Relaxed structures from a DFT study of an O vacancy in a stack of amorphous SiO2 between TaN(001) electrodes with 4.0 more O per nm²

They can include metastable forms and reference structures, such as a clean host or a free molecule. Learned potentials proposed many of the starting structures, and made any amorphous part.

A periodic cell (N65O103Si47Ta65), relaxed in r2SCAN:
280
Lattice="11.2093 0 0 0 11.2093 0 0.1542 0.5646 28.8184" pbc="T T T"
Ta 3.76 3.692 0.014
Ta 1.227 5.453 0.029
N 6.859 11.116 0.02
N 11.176 0.719 0.13
N 8.569 2.342 0.088
Ta 10.72 2.903 0.095
N 1.665 3.228 0.121
N 5.966 4.153 0.103
N 3.351 5.94 0.138
N 7.673 6.782 0.133
Ta 9.87 7.239 0.08
N 0.854 7.6 0.09
N 10.248 5.036 0.206
Ta 7.179 8.919 0.152
Ta 9.059 0.175 0.278
Ta 2.19 1.015 0.251
N 8.135 4.672 1.655
N 6.378 1.989 2.139
N 3.993 3.885 2.143
Ta 5.152 8.572 2.061
Ta 2.569 10.237 2.098
Ta 4.127 1.672 2.189
N 1.076 5.272 2.171
N 5.484 6.347 2.172
N 3.008 8.084 2.226
Ta 9.513 9.467 2.179
Ta 6.747 10.898 2.228
N 8.8 0.429 2.336
Ta 11.012 0.59 2.325
Ta 8.516 2.623 2.328
N 10.779 2.843 2.257
Ta 1.855 3.234 2.285
Ta 6.155 4.212 2.333
Ta 3.206 5.926 2.282
N 9.881 7.243 2.251
Ta 0.932 7.479 2.311
N 7.397 8.795 2.304
N 0.49 9.692 2.313
N 4.635 10.738 2.333
N 1.945 1.092 2.409
Ta 10.127 4.991 2.364
Ta 7.717 6.634 2.361
Ta 6.448 2.186 4.322
Ta 3.755 3.632 4.315
Ta 1.286 5.564 4.323
Ta 5.676 6.328 4.337
N 5.001 8.392 4.282
N 4.395 1.505 4.369
Ta 10.565 2.935 4.353
Ta 9.79 7.022 4.37
N 9.361 9.217 4.412
N 2.523 10.191 4.371
N 6.88 11.186 4.386
Ta 9.101 0.199 4.497
N 0.031 0.885 4.46
N 1.541 3.376 4.508
Ta 8.13 4.614 4.459
N 3.508 5.825 4.472
N 0.659 7.714 4.471
Ta 7.143 8.955 4.524
Ta 2.201 1.24 4.631
N 8.542 2.381 4.573
N 5.903 4.231 4.606
Ta 2.872 7.955 4.608
Ta 0.284 9.883 4.567
Ta 4.728 10.538 4.563
N 10.345 5.005 4.713
N 7.714 6.8 4.661
N 6.275 1.92 6.532
Ta 5.242 8.611 6.543
N 8.838 0.429 6.606
Ta 11.028 0.566 6.618
Ta 4.077 1.616 6.568
N 3.836 3.834 6.592
N 8.153 4.604 6.636
Ta 0.977 7.521 6.63
Ta 9.446 9.469 6.647
Ta 2.463 10.31 6.599
Ta 6.76 10.939 6.578
Ta 1.806 3.218 6.679
N 1.232 5.365 6.726
Ta 3.269 6.027 6.651
N 5.537 6.371 6.729
N 9.943 7.196 6.685
N 3.084 8.221 6.731
N 7.419 8.776 6.704
N 1.903 1.122 6.826
Ta 8.402 2.53 6.819
N 10.711 2.815 6.769
Ta 5.94 4.158 6.847
N 0.407 9.628 6.78
N 4.594 10.72 6.759
Ta 7.777 6.655 6.92
Ta 10.361 4.98 6.976
N 4.227 1.626 8.729
Ta 6.462 2.22 8.699
N 5.126 8.527 8.719
N 6.763 11.152 8.736
N 11.126 0.692 8.804
N 3.374 5.92 8.802
Ta 9.802 7.132 8.841
N 0.833 7.555 8.812
N 9.426 9.249 8.829
N 2.491 10.236 8.786
Ta 8.961 11.37 8.794
N 8.642 2.429 8.949
N 1.753 3.301 8.884
Ta 4.004 3.835 8.91
Ta 8.264 4.636 8.857
Ta 2.901 8.057 8.85
Ta 7.245 8.957 8.911
Ta 0.34 9.821 8.949
Ta 4.727 10.62 8.92
Ta 2.124 1.173 9.012
Ta 10.739 2.94 9.032
Ta 5.597 6.342 9.016
N 6.153 4.313 9.101
Ta 1.143 5.359 9.118
N 7.684 6.808 9.146
N 10.27 5.065 9.314
O 3.121 8.319 10.73
O 8.701 11.293 10.666
O 4.153 3.718 10.847
O 6.998 9.03 10.795
O 0.182 9.536 10.848
O 4.535 10.828 10.827
O 2.368 1.032 10.902
O 5.176 6.683 10.891
O 10.997 2.416 10.963
O 1.468 5.447 11.053
O 9.483 7.685 11.429
O 6.709 3.16 11.71
O 9.114 3.844 11.684
Si 4.156 7.613 11.756
Si 3.593 0.499 11.854
Si 5.097 3.18 12.028
Si 10.471 8.936 12.019
O 7.55 5.725 12.143
Si 10.043 2.611 12.23
Si 8.533 11.191 12.247
Si 6.567 9.184 12.343
O 4.551 1.703 12.394
Si 7.765 4.152 12.525
Si 2.008 5.631 12.57
Si 8.455 6.987 12.589
O 5.02 8.739 12.584
O 9 1.436 12.723
O 3.172 6.77 12.716
O 9.579 10.058 12.742
O 7.048 10.7 12.746
O 7.479 8.123 13.168
O 0.123 8.288 13.206
O 5.236 4.191 13.287
O 2.719 4.376 13.299
O 0.792 5.862 13.602
O 10.579 3.02 13.72
O 9.457 6.501 13.747
Si 2.715 10.97 13.969
O 8.148 3.92 14.1
Si 10.974 6.969 14.083
Si 3.998 4.5 14.278
O 1.217 0.408 14.436
O 2.236 9.519 14.687
Si 9.436 3.206 14.878
O 3.853 0.326 15.017
O 4.483 5.78 15.154
O 3.791 3.274 15.295
O 8.809 1.874 15.585
Si 1.144 10.419 15.593
O 11.013 7.229 15.662
O 6.228 2.293 15.8
O 10.919 9.789 16.021
O 10.173 3.992 16.105
Si 4.858 2.869 16.43
Si 7.512 1.608 16.502
Si 10.378 8.347 16.649
Si 3.611 11.476 16.639
Si 4.907 5.769 16.738
O 7.174 11.237 16.662
O 8.763 8.06 16.82
O 2.048 11.003 16.865
O 6.195 6.764 16.959
O 5.289 4.242 17.197
O 4.083 1.712 17.258
O 4.643 10.426 17.309
Si 10.887 3.683 17.537
O 3.493 6.061 17.497
O 1.106 4.51 17.644
Si 7.367 7.702 17.658
O 11.02 2.049 17.766
Si 6.183 10.575 17.784
O 7.688 2.231 18.013
O 11.169 8.249 18.033
O 6.695 9.094 18.064
Si 2.342 5.33 18.389
O 9.902 4.17 18.736
O 1.995 1.907 18.994
O 7.77 6.994 19.039
Si 0.492 1.366 19.088
O 6.291 11.53 19.096
O 1.707 6.562 19.222
O 3.122 4.26 19.334
Si 7.274 1.579 19.442
Si 0.389 7.477 19.378
O 0.547 10.984 19.415
O 10.386 6.497 19.713
Si 2.828 2.818 20.009
Si 9.885 5.028 20.099
O 8.607 1.029 20.183
O 4.104 1.886 20.303
O 11.02 2.001 20.419
O 6.498 2.599 20.47
O 0.598 8.59 20.511
Si 7.943 6.798 20.631
O 8.4 5.242 20.745
Si 0.523 10.161 20.838
O 7.801 10.02 21.139
O 10.88 4.462 21.223
Si 5.278 1.993 21.394
O 1.953 3.106 21.356
O 6.673 7.528 21.439
Si 8.853 11.224 21.419
Si 0.343 3.038 21.525
O 9 7.746 21.505
O 10.347 10.618 21.556
O 1.781 10.396 21.863
Si 7.74 8.668 22.015
O 6.031 0.773 22.165
O 4.416 2.575 22.665
O 8.514 0.724 22.853
O 11.088 2.564 22.985
Si 7.035 1.001 23.438
Si 2.342 10.217 23.39
O 7.684 9.204 23.53
O 3.636 11.224 23.572
Si 3.713 1.643 23.825
O 2.85 8.748 23.899
O 2.152 1.872 23.994
O 6.958 2.484 24.105
O 1.052 10.456 24.331
Si 0.688 2.366 24.36
O 6.517 11.257 24.616
O 8.677 7.531 24.939
O 1.065 3.796 25.006
O 3.91 6.598 25.027
Si 8.434 9.123 24.969
O 9.715 10.109 25.042
O 4.539 2.1 25.145
O 5.686 4.564 25.061
O 5.132 8.989 25.081
O 10.513 5.671 25.212
Si 3.714 8.211 25.171
O 11.066 1.3 25.274
Si 5.924 2.968 25.274
Si 11.129 10.867 25.383
Si 5.954 10.221 25.704
Si 4.785 5.583 25.95
Si 0.341 4.756 26.047
Si 9.408 6.56 25.965
O 7.401 9.534 26.229
O 8.417 5.525 26.725
O 3.092 8.515 26.669
O 6.532 2.685 26.768
O 5.125 11.003 26.82
O 3.949 4.581 26.928
O 1.266 5.738 26.94
O 5.662 6.578 26.905
O 0.338 10.467 26.883
O 10.792 3.694 27.027
O 10.082 7.592 27.011
Ta 8.196 4.912 28.514
Ta 3.166 8.688 28.581
N 5.288 8.939 28.605
Ta 6.507 2.56 28.686
N 2.649 10.715 28.663
N 4.429 2.087 28.771
Ta 5.768 6.918 28.789
N 9.473 9.874 28.767
Ta 0.433 10.281 28.806
Ta 4.867 11.058 28.773

A periodic cell (N65O104Si47Ta65), relaxed in r2SCAN:
281
Lattice="11.2093 0 0 0 11.2093 0 0.1542 0.5646 28.8184" pbc="T T T"
Ta 1.246 5.472 0.001
N 11.198 0.734 0.091
N 8.592 2.357 0.062
Ta 10.747 2.918 0.066
N 1.687 3.245 0.088
N 5.989 4.171 0.078
N 3.373 5.955 0.115
N 7.696 6.799 0.107
Ta 9.894 7.26 0.059
N 0.878 7.612 0.066
Ta 7.205 8.937 0.116
Ta 9.084 0.196 0.244
Ta 2.208 1.034 0.222
N 10.272 5.055 0.183
N 8.16 4.689 1.632
Ta 5.179 8.586 2.04
N 6.403 2.003 2.108
N 4.019 3.904 2.118
N 1.102 5.287 2.143
N 5.507 6.362 2.143
Ta 9.539 9.481 2.148
Ta 2.594 10.254 2.078
Ta 4.151 1.693 2.162
N 10.805 2.857 2.228
N 9.903 7.258 2.231
N 3.032 8.1 2.208
Ta 6.771 10.913 2.193
N 8.824 0.443 2.298
Ta 11.037 0.605 2.292
Ta 8.543 2.639 2.299
Ta 1.879 3.252 2.253
Ta 6.179 4.227 2.305
Ta 10.154 5.007 2.338
Ta 3.23 5.942 2.257
Ta 7.74 6.651 2.334
Ta 0.954 7.494 2.285
N 7.423 8.811 2.273
N 0.517 9.707 2.299
N 4.658 10.757 2.297
N 1.968 1.11 2.373
N 4.428 1.52 4.331
Ta 6.481 2.203 4.288
Ta 10.595 2.949 4.324
Ta 3.784 3.652 4.287
Ta 1.312 5.58 4.295
Ta 5.706 6.339 4.307
Ta 9.819 7.034 4.348
N 5.029 8.402 4.259
N 2.56 10.217 4.342
N 6.913 11.204 4.344
N 0.063 0.899 4.428
Ta 8.158 4.628 4.432
N 3.535 5.844 4.447
N 0.683 7.728 4.444
N 9.393 9.23 4.382
Ta 9.133 0.212 4.458
N 8.574 2.396 4.542
N 1.569 3.397 4.474
Ta 7.177 8.971 4.493
Ta 0.319 9.896 4.545
Ta 4.771 10.549 4.517
Ta 2.235 1.268 4.59
N 5.933 4.244 4.581
N 7.742 6.814 4.633
Ta 2.897 7.974 4.579
N 10.372 5.016 4.69
Ta 4.112 1.649 6.523
N 6.315 1.939 6.498
Ta 5.284 8.623 6.512
Ta 6.796 10.954 6.534
N 8.879 0.44 6.569
Ta 11.071 0.58 6.586
Ta 1.831 3.234 6.647
N 3.866 3.855 6.571
N 8.185 4.612 6.606
Ta 3.294 6.038 6.626
Ta 1.008 7.541 6.601
Ta 9.47 9.483 6.614
Ta 2.457 10.274 6.566
N 10.751 2.824 6.744
N 1.259 5.385 6.7
N 5.569 6.383 6.698
N 9.977 7.206 6.659
N 3.131 8.219 6.706
N 7.451 8.787 6.681
N 4.606 10.734 6.682
N 1.95 1.116 6.756
Ta 8.448 2.543 6.789
Ta 5.972 4.175 6.822
N 0.407 9.631 6.77
Ta 7.816 6.665 6.89
Ta 10.391 4.988 6.955
N 4.273 1.646 8.665
Ta 6.495 2.232 8.662
N 5.16 8.529 8.687
N 2.527 10.251 8.748
N 6.814 11.165 8.688
Ta 8.992 0.175 8.761
N 11.163 0.705 8.774
Ta 8.287 4.649 8.828
N 3.404 5.927 8.773
Ta 9.834 7.151 8.814
N 0.866 7.567 8.787
Ta 2.927 8.081 8.829
N 9.457 9.267 8.794
Ta 4.788 10.626 8.817
Ta 2.152 1.211 8.921
N 8.677 2.443 8.924
N 1.785 3.327 8.856
Ta 4.047 3.842 8.895
Ta 7.274 8.964 8.889
Ta 0.39 9.827 8.937
Ta 10.772 2.952 9.025
Ta 5.626 6.352 8.985
N 6.185 4.319 9.083
Ta 1.17 5.369 9.105
N 7.714 6.821 9.114
N 10.29 5.081 9.296
O 8.725 11.313 10.632
O 3.161 8.317 10.7
O 4.639 10.87 10.719
O 2.444 1.119 10.797
O 4.186 3.703 10.832
O 7.042 9.035 10.769
O 0.204 9.543 10.825
O 5.207 6.676 10.856
O 11.005 2.442 10.967
O 1.468 5.475 11.05
O 9.513 7.697 11.411
Si 3.662 0.521 11.69
O 6.715 3.178 11.736
O 9.132 3.876 11.707
Si 4.193 7.609 11.728
Si 5.101 3.167 12.04
Si 10.488 8.958 12.001
Si 10.05 2.631 12.238
O 7.553 5.743 12.156
Si 8.543 11.212 12.211
Si 6.602 9.191 12.316
O 4.552 1.681 12.393
Si 7.774 4.17 12.538
Si 2.018 5.656 12.568
Si 8.484 6.997 12.572
O 5.069 8.72 12.55
O 8.991 1.458 12.696
O 3.214 6.763 12.691
O 9.596 10.089 12.707
O 7.061 10.715 12.709
O 2.963 10.764 12.781
O 7.53 8.152 13.152
O 0.13 8.339 13.21
O 5.194 4.151 13.321
O 2.683 4.369 13.289
O 0.841 5.938 13.635
O 9.494 6.498 13.715
O 10.555 3.001 13.756
O 8.131 3.918 14.117
Si 10.984 7.02 14.089
Si 3.943 4.455 14.296
Si 2.514 10.783 14.302
O 1.061 0.298 14.702
Si 9.39 3.164 14.901
O 2.04 9.402 15.102
O 4.401 5.738 15.186
O 3.692 11.444 15.208
O 3.721 3.225 15.311
O 8.725 1.827 15.577
O 10.94 7.287 15.665
O 6.145 2.249 15.826
Si 0.968 10.39 15.931
O 10.101 3.923 16.164
O 10.722 9.803 16.311
Si 7.436 1.56 16.511
Si 4.782 2.836 16.46
O 7.064 11.195 16.694
Si 4.81 5.729 16.772
Si 10.271 8.27 16.759
Si 3.498 11.461 16.834
O 8.672 7.946 16.918
O 6.084 6.732 17.022
O 1.928 11.033 17.131
O 5.214 4.209 17.22
O 4.016 1.718 17.346
O 3.391 6.007 17.53
O 4.54 10.411 17.482
Si 10.805 3.624 17.603
O 1.022 4.451 17.716
Si 7.26 7.639 17.74
O 10.956 1.992 17.824
Si 6.111 10.54 17.856
O 7.642 2.187 18.017
O 11.125 8.073 18.094
O 6.624 9.056 18.118
Si 2.274 5.258 18.447
O 9.819 4.108 18.808
Si 0.439 1.294 19.133
O 1.944 1.826 19.06
O 7.65 6.929 19.124
O 6.262 11.501 19.154
O 1.656 6.454 19.342
O 3.087 4.179 19.352
O 0.456 10.908 19.44
Si 7.248 1.553 19.46
Si 0.338 7.373 19.473
O 10.322 6.418 19.827
Si 2.787 2.753 20.051
O 8.584 0.997 20.19
Si 9.799 4.952 20.185
O 4.069 1.827 20.343
O 10.983 1.922 20.474
O 6.47 2.583 20.477
O 0.553 8.524 20.565
Si 7.864 6.752 20.713
O 8.318 5.195 20.833
Si 0.473 10.1 20.868
O 7.755 9.998 21.157
O 10.784 4.365 21.306
Si 5.258 1.981 21.412
O 1.909 3.067 21.391
Si 8.824 11.192 21.429
O 6.611 7.51 21.527
O 8.938 7.716 21.546
Si 0.302 2.963 21.574
O 10.301 10.551 21.592
O 1.755 10.371 21.851
Si 7.693 8.659 22.055
O 6.015 0.775 22.199
O 4.4 2.594 22.673
O 8.51 0.721 22.852
O 11.087 2.46 23.033
Si 7.043 1.015 23.448
Si 2.326 10.226 23.378
O 3.618 11.239 23.539
O 7.667 9.234 23.556
Si 3.72 1.649 23.839
O 2.836 8.766 23.902
O 2.174 1.877 24.099
O 6.981 2.51 24.087
O 1.026 10.485 24.302
Si 0.694 2.355 24.41
O 6.551 11.288 24.649
O 8.67 7.554 24.936
O 1.048 3.827 24.97
O 5.698 4.581 25.036
O 3.927 6.619 25.005
Si 8.429 9.145 24.988
O 4.579 2.097 25.141
O 5.136 9.019 25.055
O 9.705 10.135 25.07
O 10.522 5.708 25.184
Si 3.722 8.23 25.159
Si 5.948 2.988 25.258
O 11.082 1.307 25.354
Si 11.134 10.871 25.397
Si 5.954 10.239 25.706
Si 4.801 5.602 25.925
Si 9.417 6.583 25.948
Si 0.346 4.791 26.019
O 7.392 9.54 26.255
O 6.564 2.713 26.749
O 8.433 5.54 26.704
O 3.112 8.53 26.66
O 5.111 11.02 26.807
O 3.966 4.599 26.902
O 1.281 5.764 26.911
O 5.681 6.596 26.879
O 0.382 10.431 26.87
O 10.8 3.728 27.002
O 10.098 7.614 26.989
Ta 8.221 4.925 28.492
Ta 3.189 8.704 28.572
N 5.311 8.956 28.587
N 2.67 10.731 28.65
N 4.449 2.102 28.746
Ta 6.529 2.576 28.666
N 9.494 9.895 28.734
Ta 3.936 4.273 28.807
Ta 5.793 6.933 28.763
Ta 0.456 10.287 28.794
Ta 4.886 11.076 28.76
N 7.037 11.696 28.802

A periodic cell (N65O103Si47Ta65), relaxed in HSE06:
280
Lattice="11.2093 0 0 0 11.2093 0 0.1542 0.5646 28.8184" pbc="T T T"
Ta 3.765 3.679 0.038
Ta 5.61 6.341 0
Ta 0.258 9.686 0.014
N 8.569 2.329 0.097
Ta 10.71 2.911 0.122
N 1.666 3.228 0.146
N 5.966 4.144 0.119
Ta 1.224 5.467 0.058
N 7.67 6.779 0.141
Ta 9.861 7.228 0.098
N 0.856 7.601 0.11
N 6.864 11.101 0.09
N 11.168 0.708 0.168
N 10.243 5.03 0.214
N 3.349 5.938 0.155
Ta 7.191 8.91 0.172
Ta 9.073 0.161 0.296
Ta 2.194 1.014 0.278
N 8.13 4.675 1.655
N 3.986 3.871 2.148
Ta 5.14 8.568 2.065
Ta 2.537 10.266 2.133
Ta 4.118 1.655 2.195
N 6.374 1.988 2.167
N 1.074 5.27 2.181
N 5.484 6.34 2.187
N 3 8.088 2.244
Ta 9.526 9.449 2.173
N 8.8 0.418 2.322
Ta 11.012 0.589 2.349
Ta 8.511 2.622 2.332
N 10.775 2.834 2.269
Ta 1.852 3.224 2.298
Ta 6.159 4.207 2.342
Ta 3.202 5.925 2.288
N 9.885 7.225 2.272
Ta 0.945 7.47 2.319
N 7.389 8.786 2.281
N 0.486 9.696 2.323
N 4.625 10.726 2.328
Ta 6.739 10.883 2.294
N 1.938 1.106 2.433
Ta 10.121 4.972 2.369
Ta 7.716 6.624 2.373
Ta 6.454 2.186 4.34
Ta 3.751 3.635 4.305
Ta 1.294 5.56 4.315
Ta 5.665 6.313 4.334
N 5.014 8.395 4.298
N 4.386 1.515 4.376
Ta 10.569 2.953 4.351
Ta 9.759 7.019 4.388
N 9.366 9.219 4.417
N 2.512 10.205 4.389
N 6.884 11.197 4.406
Ta 9.109 0.194 4.451
N 11.231 0.891 4.466
N 1.544 3.376 4.509
Ta 8.125 4.622 4.478
N 3.505 5.828 4.476
N 0.654 7.701 4.454
Ta 7.152 8.965 4.482
Ta 2.194 1.249 4.642
N 8.553 2.381 4.558
N 5.897 4.223 4.592
N 7.684 6.806 4.647
Ta 2.883 7.969 4.609
Ta 0.277 9.877 4.572
Ta 4.722 10.552 4.567
N 10.346 5.019 4.69
N 6.26 1.908 6.519
Ta 5.256 8.624 6.544
N 8.851 0.402 6.575
Ta 11.069 0.548 6.593
Ta 4.068 1.612 6.562
N 3.831 3.822 6.582
N 8.17 4.591 6.643
Ta 3.266 6.019 6.641
Ta 0.983 7.524 6.603
Ta 2.422 10.233 6.61
Ta 6.714 10.941 6.553
Ta 1.805 3.194 6.67
N 1.245 5.367 6.713
N 5.538 6.366 6.714
N 9.944 7.173 6.667
N 3.103 8.187 6.729
N 7.421 8.785 6.664
Ta 9.437 9.464 6.663
N 1.93 1.076 6.807
Ta 8.393 2.496 6.784
N 10.717 2.8 6.756
Ta 5.944 4.135 6.826
N 0.377 9.597 6.774
N 4.546 10.704 6.759
Ta 7.772 6.654 6.894
Ta 10.387 4.963 6.952
N 4.251 1.63 8.722
Ta 6.477 2.195 8.662
N 5.134 8.519 8.715
N 6.762 11.124 8.687
N 11.134 0.689 8.776
Ta 8.254 4.651 8.819
N 3.38 5.906 8.779
Ta 9.8 7.126 8.801
N 0.846 7.553 8.771
Ta 2.918 8.066 8.836
N 2.454 10.222 8.771
Ta 8.996 11.35 8.768
N 8.634 2.438 8.903
N 1.742 3.293 8.87
Ta 4.017 3.841 8.888
Ta 7.251 8.937 8.886
N 9.401 9.225 8.852
Ta 0.267 9.818 8.939
Ta 4.7 10.604 8.903
Ta 2.175 1.206 8.957
Ta 10.714 2.943 9.008
Ta 5.593 6.345 8.987
N 6.159 4.304 9.066
Ta 1.134 5.347 9.082
N 7.678 6.801 9.121
N 10.261 5.069 9.276
O 8.667 11.327 10.627
O 3.128 8.303 10.705
O 4.175 3.716 10.816
O 7.001 9.029 10.766
O 0.165 9.516 10.832
O 4.512 10.832 10.799
O 2.368 1.045 10.857
O 10.961 2.423 10.933
O 5.177 6.673 10.852
O 1.468 5.446 11.016
O 9.474 7.684 11.45
O 6.715 3.184 11.736
O 9.117 3.872 11.693
Si 4.163 7.598 11.727
Si 3.578 0.519 11.819
Si 5.099 3.19 12.016
Si 10.449 8.946 12.013
Si 10.028 2.619 12.214
O 7.546 5.741 12.181
Si 8.509 11.212 12.206
Si 6.564 9.191 12.31
O 4.55 1.71 12.36
Si 7.774 4.169 12.543
Si 1.994 5.638 12.536
O 5.023 8.728 12.545
Si 8.449 7.006 12.613
O 8.973 1.452 12.693
O 3.18 6.753 12.68
O 9.559 10.088 12.696
O 7.028 10.712 12.702
O 7.471 8.152 13.161
O 0.09 8.336 13.223
O 5.195 4.206 13.267
O 2.676 4.39 13.303
O 0.768 5.907 13.542
O 10.577 2.998 13.707
O 9.444 6.538 13.781
Si 2.706 10.987 13.943
O 8.167 3.929 14.111
Si 10.967 7 14.079
Si 3.966 4.509 14.265
O 1.217 0.42 14.425
O 2.23 9.534 14.651
Si 9.45 3.199 14.875
O 3.848 0.328 14.989
O 4.456 5.783 15.145
O 3.783 3.276 15.274
O 8.807 1.882 15.59
Si 1.147 10.424 15.571
O 11.034 7.241 15.661
O 6.227 2.304 15.802
O 10.926 9.793 16.008
O 10.206 3.974 16.097
Si 4.846 2.874 16.41
Si 7.508 1.617 16.501
Si 10.376 8.356 16.635
O 7.171 11.247 16.649
Si 3.611 11.475 16.609
Si 4.901 5.774 16.72
O 8.761 8.059 16.789
O 2.055 10.995 16.84
O 6.198 6.758 16.933
O 4.071 1.712 17.227
O 5.268 4.246 17.177
O 4.645 10.434 17.281
Si 10.914 3.69 17.534
O 3.501 6.082 17.494
O 1.127 4.522 17.635
Si 7.365 7.704 17.626
O 11.043 2.062 17.79
Si 6.181 10.577 17.762
O 7.683 2.224 18.016
O 11.131 8.268 18.037
O 6.69 9.095 18.021
Si 2.346 5.359 18.381
O 9.928 4.191 18.725
O 2.004 1.951 19.023
O 7.768 7.015 19.016
Si 0.511 1.392 19.118
O 6.288 11.52 19.082
O 1.701 6.597 19.189
Si 7.271 1.565 19.439
O 3.118 4.308 19.352
Si 0.38 7.498 19.369
O 0.584 11.014 19.447
O 10.394 6.508 19.724
Si 2.827 2.872 20.033
Si 9.881 5.04 20.091
O 8.603 1.015 20.178
O 4.103 1.943 20.325
O 11.028 2.017 20.445
O 6.505 2.585 20.472
O 0.602 8.605 20.502
Si 7.935 6.807 20.604
O 8.385 5.252 20.708
Si 0.53 10.169 20.852
O 10.843 4.471 21.239
O 7.793 10.021 21.157
Si 5.283 2.01 21.409
O 1.943 3.163 21.37
O 6.671 7.53 21.425
Si 8.85 11.222 21.421
Si 0.338 3.067 21.544
O 8.99 7.744 21.484
O 10.343 10.618 21.55
O 1.773 10.375 21.898
Si 7.74 8.66 22.013
O 6.029 0.79 22.182
O 4.425 2.581 22.688
O 8.512 0.729 22.85
O 11.102 2.593 23.008
Si 7.039 1.001 23.449
Si 2.352 10.206 23.416
O 7.706 9.175 23.533
O 3.635 11.225 23.579
Si 3.723 1.639 23.838
O 2.867 8.745 23.934
O 2.165 1.878 24.008
O 6.969 2.471 24.143
Si 0.703 2.37 24.375
O 1.077 10.446 24.372
O 6.53 11.237 24.612
O 1.082 3.787 25.044
O 8.716 7.525 24.951
Si 8.462 9.113 24.967
O 9.737 10.103 25.045
O 5.688 4.547 25.098
O 3.924 6.592 25.06
O 5.146 8.981 25.105
O 4.55 2.083 25.161
O 10.529 5.656 25.243
Si 3.731 8.204 25.204
O 11.079 1.295 25.274
Si 5.929 2.951 25.308
Si 11.142 10.867 25.404
Si 5.982 10.208 25.71
Si 4.791 5.571 25.981
Si 9.426 6.551 25.985
Si 0.353 4.744 26.081
O 7.429 9.524 26.22
O 8.428 5.526 26.744
O 3.122 8.51 26.706
O 6.53 2.674 26.807
O 5.179 10.991 26.844
O 5.664 6.559 26.941
O 0.333 10.486 26.912
O 3.953 4.574 26.96
O 1.267 5.729 26.978
O 10.09 7.58 27.038
O 10.805 3.68 27.057
Ta 8.206 4.908 28.527
Ta 3.205 8.689 28.613
N 5.327 8.925 28.608
Ta 6.51 2.572 28.724
N 2.673 10.706 28.726
N 4.432 2.074 28.795
N 9.465 9.869 28.764
Ta 4.89 11.021 28.788
